Relaxed point defects in TeO3 (P21/m)

Each is one defect in a periodic cell, named by the atoms that it adds and removes. Nearby atoms may have rearranged, and its site needn't be the most stable one. Unless it was free, the lattice is the bulk crystal's, which may come from another functional.

O in place of one Te atom (O61Te19, charge +4, atomic moments summing to 1.8 μB), loosely relaxed in r2SCAN+rVV10:
80
Lattice="7.1276 -7.2348 0.0147 -7.1276 -7.2348 -0.0147 -6.9095 0 -9.7668" pbc="T T T"
Te -6.932 -10.836 -9.753
Te -6.96 -3.6 -9.751
Te -6.989 -7.22 -9.735
O -7.584 -12.66 -9.606
O -7.576 -5.398 -9.62
O -5.526 -11.307 -8.492
O -5.611 -6.758 -8.493
O -5.522 -3.862 -8.486
O -8.217 -10.375 -8.411
O -8.26 -7.689 -8.385
O -8.238 -3.055 -8.412
O -0.534 -7.594 -7.99
O -11.474 -6.301 -7.506
O -3.463 -7.691 -7.386
O -10.676 -7.378 -7.336
O -3.413 -10.414 -7.197
O -9.01 -5.384 -7.22
O -1.891 -5.444 -7.22
O -3.399 -3.194 -7.199
O -5.806 -9.028 -7.031
O -5.563 -1.632 -6.858
Te -5.204 -10.794 -6.694
Te -5.231 -7.238 -6.727
Te -1.613 -10.815 -6.641
Te -8.694 -7.164 -6.62
Te -1.83 -7.232 -6.647
Te -5.144 -3.694 -6.64
Te -1.611 -3.596 -6.637
O -4.585 -5.479 -6.379
O -4.502 -12.781 -6.329
O -6.946 -11.383 -6.166
O -8.591 -8.99 -6.083
O -6.94 -6.757 -6.061
O -6.946 -4.003 -6.143
O -1.402 -8.972 -6.017
O 1.2 -8.171 -5.75
O 2.31 -7.841 -4.968
O -4.674 -7.734 -4.97
O -2.159 -11.28 -4.886
O -4.748 -10.491 -4.884
O -9.381 -6.783 -4.899
O -2.064 -6.687 -4.886
O -2.183 -4.044 -4.888
O -4.753 -3.196 -4.849
O -5.623 -5.456 -3.72
O 1.521 -5.473 -3.672
O 0.013 -7.682 -3.583
O 0.015 -3.188 -3.603
O 0.017 -10.401 -3.55
O -7.114 -7.72 -3.515
O -2.314 -9.025 -3.388
O -2.318 -1.802 -3.367
Te -5.275 -7.274 -3.234
Te -5.344 -10.874 -3.083
Te -1.77 -10.845 -3.054
Te -8.915 -7.238 -3.083
Te -5.336 -3.646 -3.073
Te -1.766 -3.616 -3.059
Te -1.761 -7.24 -3.024
Te 1.758 -7.242 -2.977
O -1.239 -12.677 -2.729
O -1.232 -5.433 -2.705
O -3.557 -11.282 -2.563
O -5.005 -9.035 -2.582
O -3.558 -6.787 -2.599
O 3.549 -6.796 -2.598
O -3.551 -4.065 -2.562
O 2.122 -9.048 -2.53
O -5.963 -6.635 -1.452
O 1.309 -11.308 -1.267
O 1.281 -4.054 -1.279
O -1.43 -10.46 -1.217
O -1.462 -7.637 -1.197
O 1.253 -6.747 -1.248
O -1.427 -3.186 -1.234
O 5.566 -7.605 -1.138
O -5.348 -6.768 -0.057
O 0.539 -1.755 -0.078
O 0.58 -9.02 -0.046
Te 6.991 -7.225 0.013

O in place of one Te atom (O61Te19, charge -2, atomic moments summing to 1.7 μB), loosely relaxed in r2SCAN+rVV10:
80
Lattice="7.1276 -7.2348 0.0147 -7.1276 -7.2348 -0.0147 -6.9095 0 -9.7668" pbc="T T T"
Te -6.945 -10.848 -9.753
Te -6.923 -3.593 -9.752
O -7.542 -12.66 -9.701
O -7.499 -5.428 -9.604
O -5.366 -6.894 -8.605
O -12.672 -6.83 -8.551
O -5.504 -11.215 -8.547
O -1.108 -7.647 -8.465
O -5.515 -4.016 -8.531
O -8.17 -3.029 -8.464
O -8.233 -10.42 -8.445
O -7.98 -7.821 -8.281
O -9.202 -5.279 -7.346
O -3.328 -7.642 -7.215
O -1.896 -5.422 -7.163
O -3.41 -3.263 -7.194
O -3.449 -10.279 -7.148
O -10.492 -7.679 -7.112
O -5.744 -9.034 -7.017
O -8.105 -7.187 -7.027
O -5.736 -1.824 -7.018
Te -5.184 -10.868 -6.684
Te -1.645 -10.869 -6.703
Te -5.1 -7.262 -6.744
Te -1.541 -7.23 -6.651
Te 2.038 -7.249 -6.684
Te -5.187 -3.615 -6.684
Te -1.598 -3.587 -6.577
O -6.949 -6.613 -6.46
O -4.62 -12.645 -6.363
O -4.664 -5.448 -6.371
O -6.916 -11.425 -6.221
O -6.959 -4.052 -6.177
O -1.33 -9.052 -6.1
O 0.236 -6.832 -6.139
O -8.432 -9.18 -5.931
O -2.187 -11.255 -4.881
O -4.796 -10.388 -4.861
O -4.766 -7.669 -4.904
O -2.138 -6.842 -4.874
O -9.352 -6.737 -4.913
O -4.753 -3.191 -4.856
O 2.354 -7.705 -4.824
O -2.193 -4.22 -4.822
O -7.102 -7.658 -3.681
O -5.603 -5.423 -3.683
O 1.525 -5.431 -3.656
O 0.016 -10.396 -3.587
O 0.001 -3.184 -3.567
O 0.021 -7.7 -3.524
O -2.312 -9.042 -3.341
O -2.34 -1.843 -3.339
Te -8.923 -7.237 -3.178
Te -5.336 -10.855 -3.108
Te -1.765 -10.863 -3.085
Te -5.342 -7.239 -3.132
Te 1.831 -7.242 -3.092
Te -5.332 -3.615 -3.095
Te -1.786 -3.638 -3.076
Te -1.756 -7.244 -3.046
O -1.237 -12.657 -2.728
O -1.234 -5.446 -2.675
O -3.558 -11.277 -2.556
O -5.026 -9.041 -2.564
O -3.552 -6.812 -2.588
O 2.093 -9.051 -2.506
O -3.568 -4.052 -2.51
O 3.568 -6.853 -2.443
O -5.814 -6.773 -1.35
O 1.256 -11.319 -1.319
O 5.768 -7.642 -1.3
O 1.298 -6.73 -1.338
O 1.285 -4.068 -1.31
O -1.424 -10.448 -1.249
O -1.43 -7.601 -1.171
O -1.425 -3.26 -1.233
O 0.59 -9.038 -0.135
O 0.62 -1.796 -0.135
Te -7.133 -7.225 -0.041
Te 0.064 -7.206 -0.019

O in place of one Te atom (O61Te19, charge -4), loosely relaxed in r2SCAN+rVV10:
80
Lattice="7.1276 -7.2348 0.0147 -7.1276 -7.2348 -0.0147 -6.9095 0 -9.7668" pbc="T T T"
O -7.496 -5.446 -9.764
O -7.567 -12.646 -9.745
Te -6.902 -10.851 -9.743
Te 0.189 -7.242 -9.749
Te -6.841 -3.642 -9.723
O -5.416 -6.934 -8.568
O -5.494 -11.205 -8.539
O -8.238 -10.41 -8.464
O -8.105 -7.7 -8.507
O -1.154 -7.692 -8.471
O -5.507 -4.287 -8.545
O -8.196 -3.203 -8.466
O -5.684 -13.859 -8.368
O -10.488 -7.702 -7.327
O -9.024 -5.402 -7.262
O -3.296 -10.297 -7.179
O -3.396 -7.648 -7.16
O -1.945 -5.416 -7.188
O -3.374 -3.254 -7.155
O -5.883 -2.119 -7.17
O 1.228 -7.232 -7.092
O -5.65 -9.092 -7.021
Te -8.866 -7.273 -6.759
Te -5.218 -7.272 -6.685
Te -1.614 -7.24 -6.669
Te -5.205 -3.669 -6.68
Te -5.078 -10.914 -6.638
Te -1.562 -10.874 -6.645
Te -1.589 -3.604 -6.633
O -4.535 -12.559 -6.286
O 0.238 -6.578 -6.349
O -4.648 -5.475 -6.349
O -6.945 -11.254 -6.172
O -6.999 -6.862 -6.235
O -8.394 -9.057 -6.085
O -1.267 -9.036 -6.067
O -6.987 -4.251 -6.086
O -2.206 -11.246 -4.863
O -4.748 -7.634 -4.851
O -2.139 -6.76 -4.887
O -9.229 -6.748 -4.905
O -4.79 -10.236 -4.81
O 2.44 -7.706 -4.83
O -2.148 -4.064 -4.842
O -4.736 -3.235 -4.833
O 0.028 -7.641 -3.656
O 0.038 -10.382 -3.577
O -7.075 -7.666 -3.561
O -5.562 -5.423 -3.624
O 1.565 -5.374 -3.633
O 0.036 -3.129 -3.544
O -2.296 -9.029 -3.379
O -2.29 -1.802 -3.356
Te 1.889 -7.261 -3.207
Te -5.29 -10.829 -3.106
Te -1.732 -10.835 -3.076
Te -8.883 -7.209 -3.127
Te -5.292 -7.229 -3.075
Te -1.707 -7.229 -3.09
Te -5.292 -3.589 -3.079
Te -1.728 -3.603 -3.048
O -1.182 -12.642 -2.746
O -1.204 -5.414 -2.728
O -3.499 -6.801 -2.564
O -3.503 -11.243 -2.527
O -4.992 -9.02 -2.49
O -3.505 -4.03 -2.5
O 2.091 -9.07 -2.427
O 3.645 -6.796 -2.449
O 1.314 -6.784 -1.401
O 1.273 -11.359 -1.327
O -1.369 -7.643 -1.272
O 5.763 -7.64 -1.261
O -5.758 -6.798 -1.262
O 1.358 -4.042 -1.306
O -1.385 -10.434 -1.245
O -1.348 -3.222 -1.218
O 0.637 -9.063 -0.135
O 0.64 -1.814 -0.084
Te 0.061 -7.243 -0.044

O in place of one Te atom (O61Te19, charge +3, atomic moments summing to 0.9 μB), loosely relaxed in r2SCAN+rVV10:
80
Lattice="7.1276 -7.2348 0.0147 -7.1276 -7.2348 -0.0147 -6.9095 0 -9.7668" pbc="T T T"
Te -6.967 -7.226 -9.762
Te -6.925 -10.84 -9.745
Te -6.951 -3.605 -9.744
O -7.584 -12.666 -9.604
O -7.562 -5.406 -9.638
O -5.526 -11.312 -8.492
O -5.58 -6.78 -8.528
O -5.529 -3.887 -8.486
O -8.213 -10.384 -8.412
O -8.243 -7.687 -8.411
O -8.227 -3.059 -8.409
O -0.553 -7.619 -8.004
O -11.404 -6.249 -7.527
O -3.453 -7.672 -7.379
O -3.397 -10.398 -7.191
O -10.698 -7.373 -7.237
O -1.861 -5.451 -7.207
O -8.987 -5.375 -7.232
O -3.382 -3.226 -7.203
O -5.776 -9.045 -7.036
O -5.514 -1.656 -6.851
Te -5.181 -10.829 -6.683
Te -8.721 -7.168 -6.65
Te -5.238 -7.239 -6.743
Te -1.608 -10.82 -6.636
Te -1.819 -7.236 -6.635
Te -5.149 -3.661 -6.635
Te -1.601 -3.594 -6.631
O -4.61 -5.469 -6.391
O -4.534 -12.739 -6.296
O -6.945 -11.369 -6.157
O -8.587 -8.991 -6.093
O -6.952 -6.772 -6.096
O -6.952 -3.998 -6.127
O -1.407 -8.974 -6.008
O 1.147 -8.238 -5.743
O -4.688 -7.721 -4.975
O 2.291 -7.741 -4.964
O -2.171 -11.274 -4.879
O -4.762 -10.454 -4.871
O -9.349 -6.773 -4.9
O -2.11 -6.695 -4.879
O -2.177 -4.046 -4.88
O -4.74 -3.206 -4.831
O -5.621 -5.453 -3.71
O 1.51 -5.45 -3.665
O -0.014 -7.668 -3.618
O 0.008 -3.177 -3.586
O 0.01 -10.405 -3.542
O -7.116 -7.712 -3.511
O -2.324 -9.028 -3.377
O -2.321 -1.802 -3.362
Te -5.278 -7.273 -3.238
Te -5.345 -10.874 -3.083
Te 1.76 -7.257 -3.061
Te -8.922 -7.233 -3.089
Te -5.334 -3.637 -3.069
Te -1.771 -3.615 -3.052
Te -1.774 -10.846 -3.05
Te -1.766 -7.241 -3.026
O -1.244 -12.675 -2.718
O -1.241 -5.433 -2.704
O -3.558 -11.278 -2.553
O -5.011 -9.031 -2.577
O -3.563 -6.791 -2.592
O 3.544 -6.801 -2.607
O 2.089 -9.053 -2.513
O -3.55 -4.061 -2.543
O -5.965 -6.649 -1.447
O 1.302 -11.325 -1.27
O 1.236 -6.761 -1.313
O 1.288 -4.043 -1.276
O -1.429 -10.468 -1.21
O -1.462 -7.645 -1.205
O -1.425 -3.192 -1.225
O 5.57 -7.607 -1.143
O 0.587 -9.031 -0.057
O 0.545 -1.757 -0.079
Te 6.994 -7.23 0.015
O -5.348 -6.763 -0.044

O in place of one Te atom (O61Te19, charge +1, atomic moments summing to 0.9 μB), loosely relaxed in r2SCAN+rVV10:
80
Lattice="7.1276 -7.2348 0.0147 -7.1276 -7.2348 -0.0147 -6.9095 0 -9.7668" pbc="T T T"
Te -6.892 -7.128 -9.762
O -7.575 -5.374 -9.634
O -5.526 -3.865 -8.591
O -5.78 -14.116 -8.512
O -5.539 -11.288 -8.546
O -8.215 -10.492 -8.515
O -8.169 -7.711 -8.464
O -5.508 -6.745 -8.518
O 0.1 -6.304 -8.507
O -8.2 -2.988 -8.461
O -0.915 -7.368 -8.386
O -10.542 -7.58 -7.277
O -9.038 -5.377 -7.286
O -3.395 -10.391 -7.236
O -3.37 -7.616 -7.201
O -1.958 -5.372 -7.158
O -3.38 -3.127 -7.226
O -5.691 -9.014 -7.073
O -5.701 -1.762 -7.032
Te -5.167 -10.815 -6.668
Te -1.605 -10.807 -6.683
Te -8.743 -7.188 -6.724
Te -5.167 -7.188 -6.689
Te -5.174 -3.57 -6.729
Te -1.616 -3.589 -6.655
Te -1.611 -7.169 -6.568
Te 1.939 -7.198 -6.597
O -4.615 -12.609 -6.379
O -4.626 -5.374 -6.413
O -6.949 -11.265 -6.193
O -8.456 -9.008 -6.157
O -6.959 -6.768 -6.183
O -6.953 -4.048 -6.228
O -1.34 -9.014 -6.079
O 0.177 -6.77 -5.994
O -2.17 -11.298 -4.919
O -4.758 -10.376 -4.872
O -4.753 -7.661 -4.894
O -9.302 -6.765 -4.947
O -2.168 -4.079 -4.904
O -4.771 -3.125 -4.91
O 2.425 -7.668 -4.83
O -2.211 -6.793 -4.83
O -5.582 -5.41 -3.752
O 1.568 -5.424 -3.669
O 0.013 -10.41 -3.578
O -7.087 -7.728 -3.587
O 0.013 -3.163 -3.563
O 0.044 -7.719 -3.54
O -2.325 -1.851 -3.499
O -2.264 -9.074 -3.325
Te -8.877 -7.291 -3.171
Te -5.318 -3.619 -3.158
Te -1.756 -10.903 -3.098
Te -5.32 -10.838 -3.102
Te -5.29 -7.223 -3.112
Te 1.825 -7.232 -3.07
Te -1.771 -3.643 -3.096
Te -1.733 -7.255 -3.041
O -1.222 -12.717 -2.726
O -1.187 -5.443 -2.748
O -3.53 -11.312 -2.563
O -4.911 -9.045 -2.623
O -3.563 -4.083 -2.608
O 2.117 -9.059 -2.529
O 3.62 -6.855 -2.527
O -3.499 -6.819 -2.545
O -5.769 -6.688 -1.373
O 1.292 -11.324 -1.304
O 1.326 -6.711 -1.306
O 1.277 -4.081 -1.32
O -1.392 -10.596 -1.195
O 5.605 -7.84 -1.216
O -1.356 -7.647 -1.209
O -1.561 -3.316 -1.238
O 0.504 -1.812 -0.725
O -0.248 -0.583 -0.677
O 0.723 -8.92 -0.098
Te -0.074 -3.577 -0.051
Te 0.087 -10.642 -0.015

O in place of one Te atom (O61Te19, charge +5, atomic moments summing to 0.9 μB), loosely relaxed in r2SCAN+rVV10:
80
Lattice="7.1276 -7.2348 0.0147 -7.1276 -7.2348 -0.0147 -6.9095 0 -9.7668" pbc="T T T"
Te -6.906 -10.804 -9.752
Te -6.985 -7.206 -9.752
Te -6.96 -3.607 -9.753
Te -0.094 -7.26 -9.75
O -7.584 -5.392 -9.633
O -7.51 -12.685 -9.547
O -5.5 -11.304 -8.505
O -5.611 -6.734 -8.519
O -5.515 -3.826 -8.5
O -8.213 -10.399 -8.422
O -8.251 -7.698 -8.405
O -8.23 -3.048 -8.417
O -0.599 -7.64 -7.985
O -4.366 -13.536 -7.44
O -3.469 -7.684 -7.399
O -10.688 -7.364 -7.332
O -3.4 -10.401 -7.201
O -1.874 -5.459 -7.207
O -8.995 -5.385 -7.243
O -3.389 -3.208 -7.207
O -5.8 -9.03 -7.062
O -5.559 -1.636 -6.867
Te -5.242 -7.236 -6.762
Te -5.191 -10.788 -6.693
Te -1.609 -10.82 -6.639
Te -8.685 -7.165 -6.646
Te -1.86 -7.234 -6.604
Te -5.137 -3.691 -6.643
Te -1.604 -3.602 -6.635
O -4.596 -5.483 -6.38
O -4.434 -12.756 -6.303
O -6.934 -11.381 -6.175
O -8.595 -8.99 -6.099
O -6.941 -4.006 -6.149
O -1.405 -8.972 -5.996
O -6.937 -6.784 -6.048
O 1.209 -8.146 -5.777
O 2.299 -7.842 -4.986
O -4.669 -7.749 -5.008
O -2.159 -11.284 -4.883
O -4.745 -10.472 -4.885
O -9.357 -6.768 -4.923
O -2.12 -6.683 -4.855
O -2.171 -4.048 -4.885
O -4.746 -3.207 -4.848
O -5.65 -5.468 -3.668
O 1.492 -5.458 -3.678
O 0.02 -10.409 -3.553
O -0.004 -7.677 -3.608
O 0.018 -3.171 -3.602
O -2.312 -9.024 -3.372
O -7.104 -7.724 -3.361
O -2.316 -1.795 -3.387
Te -5.249 -7.28 -3.291
Te -5.343 -10.87 -3.091
Te -1.77 -10.846 -3.054
Te -8.942 -7.227 -3.116
Te -5.33 -3.63 -3.072
Te -1.761 -3.611 -3.059
Te -1.763 -7.237 -3.013
Te 1.735 -7.232 -3
O -1.25 -12.686 -2.711
O 3.526 -6.775 -2.661
O -1.237 -5.428 -2.691
O -3.559 -11.282 -2.563
O -4.981 -9.019 -2.59
O -3.565 -6.778 -2.592
O -3.549 -4.052 -2.553
O 2.111 -9.037 -2.529
O 1.292 -11.357 -1.279
O -5.871 -6.732 -1.279
O 1.247 -6.729 -1.269
O 1.295 -4.014 -1.271
O -1.423 -10.487 -1.205
O -1.465 -7.645 -1.194
O -1.418 -3.159 -1.233
O 5.415 -7.591 -1.136
O 0.602 -9.004 -0.066
O -5.216 -6.879 -0.082
O 0.541 -1.696 -0.103

O in place of one Te atom (O61Te19, charge -1, atomic moments summing to 2.5 μB), loosely relaxed in r2SCAN+rVV10:
80
Lattice="7.1276 -7.2348 0.0147 -7.1276 -7.2348 -0.0147 -6.9095 0 -9.7668" pbc="T T T"
Te -6.947 -10.856 -9.758
Te -14.002 -7.238 -9.777
Te -6.929 -3.602 -9.757
O -7.518 -12.674 -9.682
O -7.511 -5.431 -9.609
O -12.6 -6.857 -8.557
O -5.352 -6.893 -8.611
O -5.542 -11.234 -8.517
O -5.539 -4.041 -8.522
O -8.178 -3.041 -8.461
O -8.256 -10.416 -8.45
O -1.06 -7.675 -8.436
O -7.948 -7.783 -8.25
O -9.28 -5.265 -7.361
O -3.445 -10.303 -7.166
O -3.302 -7.662 -7.198
O -1.876 -5.451 -7.198
O -3.433 -3.277 -7.231
O -10.447 -7.736 -7.102
O -8.092 -6.993 -7.104
O -5.742 -9.026 -7.003
O -5.766 -1.84 -6.995
Te -5.08 -7.255 -6.756
Te -5.191 -10.86 -6.676
Te -1.644 -10.847 -6.699
Te 2.083 -7.28 -6.685
Te -5.217 -3.63 -6.682
Te -1.51 -7.246 -6.638
Te -1.659 -3.641 -6.637
O -4.649 -12.642 -6.367
O -6.912 -6.596 -6.436
O -4.63 -5.441 -6.369
O 0.269 -6.798 -6.166
O -6.989 -4.087 -6.175
O -6.975 -11.255 -6.149
O -1.318 -9.062 -6.069
O -8.626 -9.104 -6.034
O -2.187 -11.293 -4.892
O -4.784 -10.396 -4.861
O -4.786 -7.674 -4.909
O -2.128 -6.83 -4.88
O -9.356 -6.711 -4.856
O -2.194 -4.185 -4.854
O -4.765 -3.197 -4.866
O 2.39 -7.707 -4.815
O -5.605 -5.428 -3.682
O 1.536 -5.434 -3.656
O 0.012 -10.404 -3.584
O -7.118 -7.671 -3.649
O 0 -3.173 -3.572
O 0.025 -7.699 -3.538
O -2.312 -9.046 -3.351
O -2.326 -1.829 -3.375
Te -5.336 -10.859 -3.104
Te -1.769 -10.863 -3.091
Te -8.909 -7.253 -3.083
Te -5.339 -7.244 -3.134
Te -1.753 -7.247 -3.05
Te 1.831 -7.248 -3.092
Te -5.335 -3.619 -3.094
Te -1.782 -3.64 -3.081
O -1.231 -12.666 -2.76
O -1.229 -5.442 -2.693
O -3.554 -11.284 -2.561
O -5.023 -9.045 -2.569
O -3.548 -6.813 -2.595
O 2.095 -9.058 -2.505
O -3.561 -4.051 -2.531
O 3.574 -6.863 -2.423
O -5.823 -6.773 -1.357
O 1.27 -11.32 -1.309
O 1.307 -6.738 -1.339
O 1.283 -4.077 -1.311
O -1.43 -10.474 -1.247
O -1.417 -7.605 -1.182
O 5.757 -7.639 -1.232
O -1.425 -3.246 -1.243
O 0.58 -9.05 -0.119
O 0.636 -1.811 -0.137
Te 0.071 -7.209 -0.02

O in place of one Te atom (O61Te19, charge -3, atomic moments summing to 0.9 μB), loosely relaxed in r2SCAN+rVV10:
80
Lattice="7.1276 -7.2348 0.0147 -7.1276 -7.2348 -0.0147 -6.9095 0 -9.7668" pbc="T T T"
Te 0.175 -7.254 -9.75
O -7.542 -12.665 -9.702
Te -6.894 -10.855 -9.743
O -7.494 -5.446 -9.739
Te -6.877 -3.642 -9.748
O -5.428 -6.895 -8.557
O -5.497 -11.232 -8.529
O -8.23 -10.42 -8.458
O -8.088 -7.712 -8.488
O -1.156 -7.708 -8.464
O -5.524 -4.191 -8.523
O -8.19 -3.179 -8.461
O -5.66 -13.963 -8.339
O -10.474 -7.706 -7.322
O -9.003 -5.4 -7.26
O -5.8 -2.041 -7.321
O -3.306 -10.292 -7.178
O -3.408 -7.653 -7.163
O -1.922 -5.43 -7.193
O -3.364 -3.253 -7.169
O -5.661 -9.083 -7.024
O 1.328 -7.218 -6.995
Te -1.577 -10.872 -6.652
Te -8.853 -7.277 -6.748
Te -5.227 -7.256 -6.68
Te -1.633 -7.251 -6.674
Te -5.177 -3.636 -6.675
Te -5.085 -10.903 -6.642
Te -1.575 -3.611 -6.633
O -4.648 -5.454 -6.358
O -4.514 -12.561 -6.317
O 0.236 -6.649 -6.307
O -6.934 -11.296 -6.17
O -7.002 -6.834 -6.212
O -8.38 -9.068 -6.082
O -1.246 -9.033 -6.085
O -6.957 -4.153 -6.116
O -2.187 -11.252 -4.87
O -4.755 -7.628 -4.851
O -9.243 -6.759 -4.901
O -2.128 -6.77 -4.896
O -2.157 -4.07 -4.857
O -4.752 -3.189 -4.85
O -4.785 -10.251 -4.818
O 2.415 -7.706 -4.837
O 0.032 -10.386 -3.579
O 0.022 -7.654 -3.64
O -5.574 -5.419 -3.628
O 1.559 -5.377 -3.639
O -7.082 -7.668 -3.545
O 0.029 -3.129 -3.541
O -2.299 -9.034 -3.379
O -2.296 -1.806 -3.36
Te 1.881 -7.263 -3.204
Te -5.296 -10.832 -3.107
Te -1.737 -10.84 -3.071
Te -8.893 -7.212 -3.122
Te -5.298 -7.228 -3.069
Te -1.712 -7.235 -3.083
Te -5.303 -3.588 -3.08
Te -1.738 -3.607 -3.061
O -1.192 -12.645 -2.736
O -1.21 -5.417 -2.734
O -3.505 -6.798 -2.567
O -3.51 -11.249 -2.531
O -4.988 -9.023 -2.5
O 3.632 -6.799 -2.457
O -3.518 -4.041 -2.535
O 2.09 -9.072 -2.431
O 1.307 -6.783 -1.397
O 1.275 -11.362 -1.324
O -1.376 -7.641 -1.26
O 1.345 -4.046 -1.301
O -1.384 -10.446 -1.236
O 5.736 -7.631 -1.249
O -5.763 -6.799 -1.242
O -1.39 -3.239 -1.221
O 0.647 -9.066 -0.122
O 0.607 -1.816 -0.142
Te 0.06 -7.248 -0.038

Te in place of one O atom (O59Te21, charge +2), loosely relaxed in r2SCAN+rVV10:
80
Lattice="7.1276 -7.2348 0.0147 -7.1276 -7.2348 -0.0147 -6.9095 0 -9.7668" pbc="T T T"
Te -6.997 -10.652 -9.726
Te -11.93 -5.503 -9.716
O -7.616 -5.479 -9.686
Te -0.153 -7.589 -9.561
O -6.869 -12.551 -9.514
O -5.341 -11.009 -8.551
O -5.484 -6.827 -8.523
O -5.52 -4.131 -8.54
O -8.296 -10.384 -8.447
O -1.641 -7.847 -8.435
O -8.083 -7.744 -8.431
O -8.154 -3.176 -8.433
O -10.426 -7.63 -7.306
O -3.329 -10.382 -7.173
O -8.985 -5.425 -7.24
O -1.953 -5.439 -7.227
O -3.365 -3.184 -7.201
O -5.672 -1.824 -7.163
O -5.746 -9.018 -6.98
O -3.48 -7.719 -7.028
Te 1.983 -7.172 -6.801
Te -8.699 -7.257 -6.683
Te -5.214 -7.186 -6.656
Te -5.161 -3.609 -6.745
Te -1.559 -10.857 -6.637
Te -5.102 -10.765 -6.576
Te -1.694 -7.263 -6.606
Te -1.606 -3.643 -6.622
O -4.555 -12.549 -6.375
O 0.111 -6.779 -6.386
O -6.903 -11.335 -6.296
O -4.624 -5.405 -6.342
O -8.426 -9.072 -6.079
O -6.957 -6.766 -6.09
O -6.913 -4.043 -6.117
O -1.287 -9.054 -6.038
O 2.339 -7.644 -4.981
O -2.138 -11.34 -4.879
O -9.277 -6.816 -4.915
O -2.139 -4.111 -4.868
O -4.719 -3.133 -4.932
O -4.71 -10.32 -4.794
O -4.78 -7.668 -4.843
O -2.202 -6.787 -4.843
O 0.036 -7.676 -3.686
O 1.545 -5.402 -3.722
O -5.612 -5.421 -3.611
O 0.052 -3.171 -3.595
O 0.048 -10.379 -3.426
O -2.281 -9.069 -3.362
O -7.081 -7.715 -3.408
O -2.279 -1.836 -3.393
Te 1.81 -7.219 -3.181
Te -5.254 -3.591 -3.201
Te -5.303 -10.856 -3.062
Te -1.761 -10.887 -3.084
Te -8.899 -7.252 -3.108
Te -5.262 -7.253 -3.095
Te -1.713 -7.261 -3.067
Te -1.713 -3.635 -3.07
O -1.21 -12.686 -2.708
O -1.191 -5.45 -2.711
O 2.159 -9.032 -2.606
O 3.574 -6.789 -2.635
O -3.519 -4.069 -2.575
O -3.527 -11.301 -2.533
O -4.978 -9.049 -2.486
O -3.491 -6.819 -2.508
O 1.308 -6.784 -1.373
O -5.705 -6.81 -1.251
O 1.287 -4.191 -1.33
O 1.425 -11.245 -1.246
O -1.468 -10.55 -1.198
O -1.344 -7.694 -1.244
O 5.514 -7.608 -1.192
O -1.438 -3.286 -1.224
O 0.697 -8.99 -0.159
O 0.55 -1.971 -0.219
Te 0.049 -7.201 -0.019
Te -0.007 -3.74 -0.011

Te in place of one O atom (O59Te21, charge +4), loosely relaxed in r2SCAN+rVV10:
80
Lattice="7.1276 -7.2348 0.0147 -7.1276 -7.2348 -0.0147 -6.9095 0 -9.7668" pbc="T T T"
O -7.532 -5.434 -9.68
O -7.335 -12.725 -9.409
O -5.434 -11.198 -8.513
O -8.125 -7.702 -8.486
O -5.485 -6.812 -8.527
O -5.494 -4.061 -8.518
O -8.132 -10.389 -8.421
O -8.22 -3.181 -8.447
O -0.873 -7.729 -8.283
Te -10.572 -5.333 -8.285
O -10.395 -7.295 -7.492
O -3.311 -10.621 -7.359
O -2.017 -5.417 -7.295
O -3.392 -7.754 -7.216
O -8.928 -5.37 -7.243
O -3.395 -3.093 -7.197
O -5.736 -8.99 -7.095
O -5.923 -2.015 -6.954
Te -8.617 -7.361 -6.708
Te 1.626 -7.419 -6.733
Te -5.15 -7.205 -6.695
Te -5.13 -3.696 -6.676
Te -1.638 -3.659 -6.678
O -4.545 -12.55 -6.631
Te -5.264 -10.721 -6.622
Te -1.424 -10.709 -6.578
Te -1.705 -7.149 -6.592
O -4.533 -5.457 -6.343
O -6.959 -11.359 -6.195
O -8.445 -9.107 -6.09
O -6.927 -6.791 -6.14
O -6.902 -4.218 -6.134
O -1.358 -8.955 -5.998
O 0.019 -6.704 -5.98
O 2.323 -7.65 -5.004
O -9.309 -6.81 -5.041
O -2.162 -11.281 -4.943
O -4.699 -10.387 -4.887
O -4.828 -7.734 -4.888
O -2.158 -4.116 -4.918
O -4.733 -3.207 -4.88
O -2.336 -6.789 -4.845
O -5.614 -5.454 -3.66
O 1.493 -5.416 -3.747
O 0.017 -10.42 -3.573
O -0.029 -7.727 -3.604
O 0.031 -3.181 -3.634
O -7.15 -7.749 -3.459
O -2.328 -1.833 -3.456
O -2.328 -9.063 -3.357
Te -8.961 -7.249 -3.21
Te 1.754 -7.245 -3.181
Te -5.329 -10.866 -3.099
Te -1.765 -10.865 -3.081
Te -5.33 -7.256 -3.098
Te -1.793 -7.245 -3.05
Te -5.307 -3.624 -3.114
Te -1.747 -3.63 -3.095
O -1.244 -12.702 -2.804
O 3.534 -6.768 -2.748
O -1.228 -5.437 -2.726
O -3.547 -11.318 -2.617
O 2.122 -9.035 -2.605
O -5.022 -9.057 -2.547
O -3.574 -6.831 -2.481
O -3.527 -4.052 -2.549
O 1.341 -6.757 -1.374
O 1.329 -11.35 -1.302
O 1.343 -4.079 -1.299
O -1.353 -3.179 -1.256
O -1.449 -10.581 -1.21
O -1.391 -7.643 -1.228
O 5.402 -7.583 -1.24
O -5.875 -6.792 -1.241
Te 6.87 -7.297 -0.173
O 0.655 -9.059 -0.145
Te 0.073 -7.235 -0.061
O 0.6 -1.758 -0.064
Te 0.008 -10.841 -0.038
Te 0.036 -3.638 -0.007
